Relaxed structures: Fm-3m Ag(100) on P-3m1 La2O2Se(01-11)

8 cells of Ag(100) on 2 of La2O2Se(01-11), with [001] along [2-1-10]; the film is strained by −0.2% and −2.3% in the plane and +1.8% along its normal. The learned potential PET-MAD placed the film on the substrate, for up to three pairs of terminations. DFT then relaxed up to 6 Å on each side of the interface, with the rest of the substrate held and the rest of the film rigid, and the same atoms of each slab alone.

The interface (Ag48La24O24Se12), relaxed in r2SCAN+rVV10:
108
Lattice="4.074 0 0 0 15.9508 0 0 0 43.2" pbc="T T F"
O 4.071 3.3 6.761
O 2.034 11.276 6.761
Se 2.035 7.755 7.246
Se 4.072 15.73 7.246
La 2.031 2.239 7.285
La 4.068 10.214 7.285
La 4.072 5.404 7.671
La 2.035 13.379 7.671
O 2.037 4.385 8.439
O 4.074 12.36 8.439
O 2.035 1.717 9.629
O 4.072 9.692 9.629
La 4.07 0.635 10.382
La 2.033 8.611 10.382
Se 4.072 6.25 10.576
Se 2.035 14.226 10.576
La 2.036 3.863 10.743
La 4.073 11.839 10.743
O 0 2.789 11.467
O 2.037 10.765 11.467
O 0 0.161 12.794
O 2.037 8.137 12.794
La 0 7.051 13.57
La 2.037 15.027 13.57
Se 2.037 4.683 13.712
Se 0 12.658 13.712
La 0 2.314 13.855
La 2.037 10.289 13.855
O 2.037 1.228 14.631
O 0 9.204 14.631
O 0 6.576 15.958
O 2.037 14.551 15.958
La 2.037 5.49 16.734
La 0 13.466 16.734
Se 0 3.122 16.877
Se 2.037 11.097 16.877
La 2.037 0.753 17.02
La 0 8.728 17.02
O 2.037 7.643 17.796
O 0 15.618 17.796
O 2.035 5.023 19.116
O 4.072 12.997 19.108
La 4.072 3.926 19.877
La 2.035 11.908 19.862
Se 4.072 9.524 20.027
Se 2.034 1.563 20.058
La 2.035 7.175 20.187
La 4.072 15.144 20.202
O 4.072 6.118 20.938
O 2.035 14.078 20.937
O 4.069 3.412 22.207
O 2.033 11.37 22.163
La 2.032 2.425 23.034
La 4.071 10.367 22.974
Se 4.069 0.027 23.336
La 4.067 5.603 23.285
La 2.034 13.537 23.296
Se 2.036 8.042 23.445
O 2.031 4.619 23.793
O 4.069 12.5 23.779
Ag 1.961 9.571 25.988
Ag 1.962 5.464 26.121
Ag 3.994 7.542 26.082
Ag 3.994 11.594 26.11
Ag 3.992 15.495 26.055
Ag 1.954 1.511 26.222
Ag 3.994 3.44 26.193
Ag 1.954 13.548 26.404
Ag 3.996 5.552 28.134
Ag 1.956 7.533 28.125
Ag 3.995 9.515 28.106
Ag 3.991 1.516 28.247
Ag 1.956 3.539 28.225
Ag 1.957 11.445 28.185
Ag 3.991 13.52 28.285
Ag 1.955 15.532 28.27
Ag 3.992 7.531 30.247
Ag 1.954 1.563 30.313
Ag 3.992 3.569 30.277
Ag 1.956 5.553 30.26
Ag 1.956 9.486 30.258
Ag 3.993 11.474 30.27
Ag 1.954 13.471 30.305
Ag 3.992 15.499 30.326
Ag 3.992 1.54 32.382
Ag 1.955 3.534 32.382
Ag 3.992 5.527 32.382
Ag 1.955 7.521 32.382
Ag 3.992 9.515 32.382
Ag 1.955 11.509 32.382
Ag 3.992 13.503 32.382
Ag 1.955 15.496 32.382
Ag 1.951 1.537 34.468
Ag 3.988 3.531 34.468
Ag 1.951 5.524 34.468
Ag 3.988 7.518 34.468
Ag 1.951 9.512 34.468
Ag 3.988 11.506 34.468
Ag 1.951 13.5 34.468
Ag 3.988 15.494 34.468
Ag 3.988 1.538 36.514
Ag 1.951 3.531 36.514
Ag 3.988 5.525 36.514
Ag 1.951 7.519 36.514
Ag 3.988 9.513 36.514
Ag 1.951 11.507 36.514
Ag 3.988 13.501 36.514
Ag 1.951 15.495 36.514

The strained slab of Fm-3m Ag(100) alone (Ag48), relaxed in r2SCAN+rVV10:
48
Lattice="4.074 0 0 0 15.9508 0 0 0 24" pbc="T T F"
Ag 1.949 1.534 6.849
Ag 3.986 3.528 6.849
Ag 1.949 5.522 6.849
Ag 3.986 7.516 6.849
Ag 1.949 9.509 6.849
Ag 3.986 11.503 6.849
Ag 1.949 13.497 6.849
Ag 3.986 15.491 6.849
Ag 3.986 1.534 8.877
Ag 1.949 3.528 8.877
Ag 3.986 5.522 8.877
Ag 1.949 7.516 8.877
Ag 3.986 9.509 8.877
Ag 1.949 11.503 8.877
Ag 3.986 13.497 8.877
Ag 1.949 15.491 8.877
Ag 1.95 1.534 10.948
Ag 3.987 3.528 10.948
Ag 1.95 5.522 10.948
Ag 3.987 7.516 10.948
Ag 1.95 9.509 10.948
Ag 3.987 11.503 10.948
Ag 1.95 13.497 10.948
Ag 3.987 15.491 10.948
Ag 3.988 1.534 13.04
Ag 1.951 3.528 13.04
Ag 3.988 5.522 13.04
Ag 1.951 7.516 13.04
Ag 3.988 9.509 13.04
Ag 1.951 11.503 13.04
Ag 3.988 13.497 13.04
Ag 1.951 15.491 13.04
Ag 1.947 1.531 15.125
Ag 3.984 3.525 15.125
Ag 1.947 5.519 15.125
Ag 3.984 7.513 15.125
Ag 1.947 9.507 15.125
Ag 3.984 11.5 15.125
Ag 1.947 13.494 15.125
Ag 3.984 15.488 15.125
Ag 3.984 1.532 17.172
Ag 1.947 3.526 17.172
Ag 3.984 5.52 17.172
Ag 1.947 7.514 17.172
Ag 3.984 9.507 17.172
Ag 1.947 11.501 17.172
Ag 3.984 13.495 17.172
Ag 1.947 15.489 17.172
